Relaxed structures: amorphous Si66Al24Ca10 oxide

A learned potential made each cell by melting and quenching, and DFT then relaxed it at 0 K.

A cell of the glass, with its volume free (Al10Ca3O66Si24), relaxed in r2SCAN+rVV10:
103
Lattice="11.0963 0 0 0 11.0963 0 0 0 11.0963" pbc="T T T"
O 4.573 0.6 0.205
Si 5.931 1.488 0.196
O 7.1 0.492 0.678
Si 10.958 10.514 0.662
Si 7.677 7.852 0.81
O 2.508 4.592 0.88
O 9.442 10.565 1.077
O 5.815 2.73 1.236
O 6.207 7.141 1.324
O 9.064 7.163 1.326
O 1.933 2.01 1.399
Si 10.468 6.326 1.48
Si 7.969 10.679 1.657
O 7.493 9.162 1.759
Si 2.338 3.43 2.044
O 0.822 10.58 1.984
O 9.988 4.867 2.06
O 3.744 7.108 2.115
Ca 3.263 10.698 2.221
O 0.613 6.99 2.289
Si 5.236 7.604 2.625
Si 5.313 2.965 2.753
O 3.734 3.178 2.786
O 8.339 2.821 3.015
Al 2.175 7.361 3.028
O 5.14 9.15 3.025
O 7.963 0.18 3.162
O 10.385 1.211 3.236
O 1.398 4.129 3.15
Si 9.165 4.214 3.269
Si 0.389 0.052 3.448
O 5.884 4.298 3.434
O 2.351 9.123 3.597
Si 8.854 1.43 3.745
O 5.576 1.624 3.661
O 8.184 5.404 3.78
O 1.768 0.797 3.959
O 5.968 6.879 3.963
Si 6.658 5.415 4.276
O 10.814 9.981 4.323
O 10.206 3.708 4.391
Si 0.655 4.142 4.585
O 2.716 7.004 4.68
Ca 6.294 9.153 4.974
O 0.58 5.612 5.225
Si 2.627 8.552 5.156
O 8.712 1.387 5.321
Si 5.215 1.508 5.257
Si 2.107 1.588 5.377
O 3.676 1.93 5.41
O 1.329 3.001 5.514
O 5.488 0.045 5.832
O 10.113 7.801 5.758
Si 10.852 9.281 5.813
O 6.651 5.125 5.877
O 3.93 9.102 5.943
O 6.089 2.586 6.053
O 1.327 8.928 6.071
Si 10.672 6.343 6.31
O 1.739 0.526 6.475
O 9.49 5.261 6.54
Al 9.242 0.775 6.847
O 10.091 10.338 6.768
Si 6.402 3.888 6.896
Al 4.777 10.107 7.125
O 6.197 9.159 7.517
O 10.109 2.2 7.636
Al 9.456 3.897 7.593
O 0.432 6.642 7.637
O 3.416 6.266 7.744
O 7.814 0.742 7.894
O 7.682 3.427 7.893
O 5.207 4.3 7.864
Al 1.977 0.164 8.113
O 3.785 10.905 8.403
Si 4.692 5.684 8.504
Al 1.881 6.512 8.483
O 1.316 9.789 8.722
Si 7.686 1.934 8.944
O 5.809 6.735 8.894
O 1.279 1.487 8.985
O 10.028 4.609 9.033
Al 6.427 8.371 9.077
Al 10.614 1.867 9.437
O 1.645 4.96 9.486
O 6.29 1.989 9.781
O 8.927 2.029 9.935
O 2.143 7.57 9.875
O 4.156 5.237 10.034
Si 0.069 4.689 10.102
Si 1.555 9.063 10.108
O 5.194 9.124 10.083
Al 4.164 10.478 10.114
O 3.101 2.756 10.211
O 7.664 8.115 10.33
Si 2.907 4.295 10.427
O 0.268 3.161 10.605
Al 1.611 1.901 10.753
O 0.158 0.706 10.861
Ca 4.215 7.332 10.974
O 0.218 9.11 11.029
O 2.734 9.855 10.984
O 10.988 5.919 11.094

A cell of the glass, with its volume free (Al8Ca4O62Si23), relaxed in r2SCAN+rVV10:
97
Lattice="10.9493 0 0 0 10.9493 0 0 0 10.9493" pbc="T T T"
O 3.042 0.402 0.097
O 6.071 4.666 0.23
O 10.047 10.097 0.209
Si 9.63 0.711 0.478
O 10.327 6.501 0.504
Si 7.288 5.709 0.583
Si 5.541 7.998 0.635
O 10.733 3.902 0.698
Si 3.043 6.564 0.684
Si 3.994 1.531 0.759
O 3.284 2.892 1.192
Si 10.083 5.172 1.406
O 6.546 6.931 1.388
O 2.056 7.567 1.441
O 8.44 5.067 1.567
O 4.778 9.057 1.651
Ca 2.309 9.656 1.761
O 3.669 5.685 1.891
O 7.003 10.441 1.91
O 9.441 0.942 2.042
O 4.539 0.702 2.057
Al 3.957 4.04 2.31
Si 5.501 10.373 2.367
O 5.566 3.676 2.854
O 10.775 5.387 2.851
Al 8.101 0.377 2.955
Ca 1.963 6.363 3.423
Ca 9.353 7.612 3.629
O 7.016 1.543 3.668
O 2.844 3.971 3.659
O 5.283 10.126 3.939
O 8.707 9.987 3.977
Si 6.106 2.774 4.055
O 0.41 7.888 4.209
O 2.852 9.024 4.177
Al 10.548 4.643 4.457
O 10.572 2.932 4.605
O 8.977 5.463 4.729
Si 4.304 9.27 4.872
O 4.703 2.486 4.989
Si 3.211 3.209 5.011
O 6.97 3.609 5.195
O 5.064 7.871 5.193
O 0.961 5.193 5.429
O 7.653 8.155 5.445
Al 1.575 8.427 5.363
O 2.061 2.207 5.512
Si 8.232 9.701 5.484
Si 7.855 4.877 5.733
Si 0.439 2.327 5.869
O 7.088 10.741 5.923
O 2.524 7.036 5.969
O 3.447 4.427 6.121
O 6.595 5.881 6.053
O 10.88 0.836 6.191
Si 6.313 7.482 6.152
O 4.038 10.129 6.209
Si 2.205 5.533 6.43
O 9.459 9.629 6.499
O 1.126 9.461 6.651
Si 10.814 10.387 6.976
O 0.238 3.307 7.125
Ca 5.516 3.532 7.108
O 8.527 4.456 7.11
Si 6.928 0.5 7.37
O 5.343 1.113 7.416
Si 4.073 0.055 7.538
O 7.961 1.689 7.577
O 6.04 7.897 7.654
Al 10.028 4.271 7.943
O 2.147 5.328 8.032
O 2.717 0.678 8.127
O 7.033 10.367 8.504
O 10.634 10.59 8.58
O 4.303 9.92 8.82
O 10.355 5.698 8.851
Al 5.95 9.103 8.888
O 6.694 3.316 9.103
Al 8.164 2.276 9.205
O 9.734 3.167 9.336
O 4.145 4.029 9.317
Si 2.536 4.545 9.389
O 10.01 8.167 9.469
Al 2.679 10.561 9.542
O 1.492 3.329 9.66
Si 10.785 9.542 9.819
Si 9.69 6.66 9.933
O 1.448 9.454 10.094
Si 5.508 3.525 10.17
O 8.097 6.243 10.206
Si 0.086 2.965 10.374
O 6.382 8.717 10.478
O 8.388 1.254 10.562
O 2.32 5.588 10.581
O 5.224 2.041 10.762
O 0.072 1.456 10.9
O 4.283 7.266 10.851

A cell of the glass, with its volume free (Al10Ca3O66Si24), relaxed in r2SCAN+rVV10:
103
Lattice="11.0842 0 0 0 11.0842 0 0 0 11.0842" pbc="T T T"
O 8.502 0.376 0.517
O 8.002 2.957 0.503
O 5.342 8.011 0.455
O 2.5 8.291 0.538
O 8.096 8.828 0.483
Si 7.823 4.585 0.578
O 0.279 6.852 0.583
Si 0.865 8.327 0.677
Al 10.781 5.292 1.03
O 6.366 4.993 1.226
O 3.873 6.147 1.168
Si 3.878 7.775 1.173
Si 8.794 1.76 1.252
O 10.4 1.982 1.286
O 9.061 5.245 1.326
O 1.956 2.13 1.479
Al 6.733 8.538 1.484
O 4.331 3.277 1.588
O 3.966 0.512 1.844
Al 4.777 4.902 2.032
Si 3.451 2.047 2.085
Si 0.543 2.633 2.078
O 0.327 8.905 2.123
O 6.203 10.082 2.122
O 0.436 4.243 2.297
O 4.019 8.761 2.513
Si 4.696 10.333 2.557
O 8.369 1.816 2.84
O 6.934 7.44 2.884
Si 10.516 8.577 3.413
O 9.6 7.222 3.454
O 0.597 2.133 3.649
O 4.37 5.474 3.657
O 9.354 9.696 3.656
O 5.928 1.763 3.801
O 3.402 2.301 3.756
Si 8.06 6.999 3.989
Si 7.493 1.611 4.152
O 4.632 10.481 4.161
O 1.613 6.431 4.259
O 8.009 5.482 4.544
Ca 1.015 4.393 4.563
Ca 5.271 8.254 4.598
Si 4.72 2.322 4.696
O 7.726 0.176 4.85
O 0.333 8.658 4.774
O 1.94 0.077 4.857
Si 0.747 1.108 4.902
Si 9.157 10.523 5.016
O 10.376 0.465 5.075
Si 4.256 5.072 5.197
O 5.177 3.73 5.303
O 7.537 7.954 5.26
O 7.795 2.666 5.377
Si 1.073 7.348 5.412
Al 3.523 10.881 5.414
Al 8.527 4.287 5.639
O 10.224 3.849 5.851
O 4.325 1.346 5.996
O 2.917 4.632 6.024
O 4.939 6.349 6.015
O 0.917 2.101 6.196
O 10.989 6.55 6.301
O 3.875 9.559 6.43
O 2.152 7.733 6.546
O 9.082 9.842 6.522
Si 10.686 2.709 6.944
Al 7.878 8.521 6.89
O 9.436 1.712 7.268
Al 7.646 2.346 7.293
O 8.079 4.214 7.369
Si 3.068 8.662 7.496
O 8.78 7.174 7.639
O 6.539 9.346 7.597
Si 4.635 1.795 7.677
O 5.968 2.65 7.651
Si 5.019 6.439 7.661
Al 2.979 4.277 7.818
Si 10.405 6.938 7.753
O 7.541 0.631 7.959
Al 9.377 11.059 7.992
O 3.332 2.594 8.101
O 6.509 6.52 8.219
O 4.175 7.706 8.213
O 4.907 0.331 8.314
O 0.033 10.846 8.259
O 0.011 3.183 8.402
O 4.395 5.146 8.38
O 0.041 8.164 8.407
Al 8.052 5.612 8.476
Si 6.361 10.679 8.501
O 1.687 5.086 8.635
O 2.24 9.471 8.602
O 10.186 5.613 8.71
Si 0.647 9.57 9.003
Si 0.305 4.538 9.222
O 8.97 10.028 9.355
O 7.658 5.153 10.124
O 6.561 10.453 10.092
Ca 5.479 6.002 10.395
O 0.465 9.41 10.611
Si 8.084 10.171 10.684
O 0.114 4.283 10.757
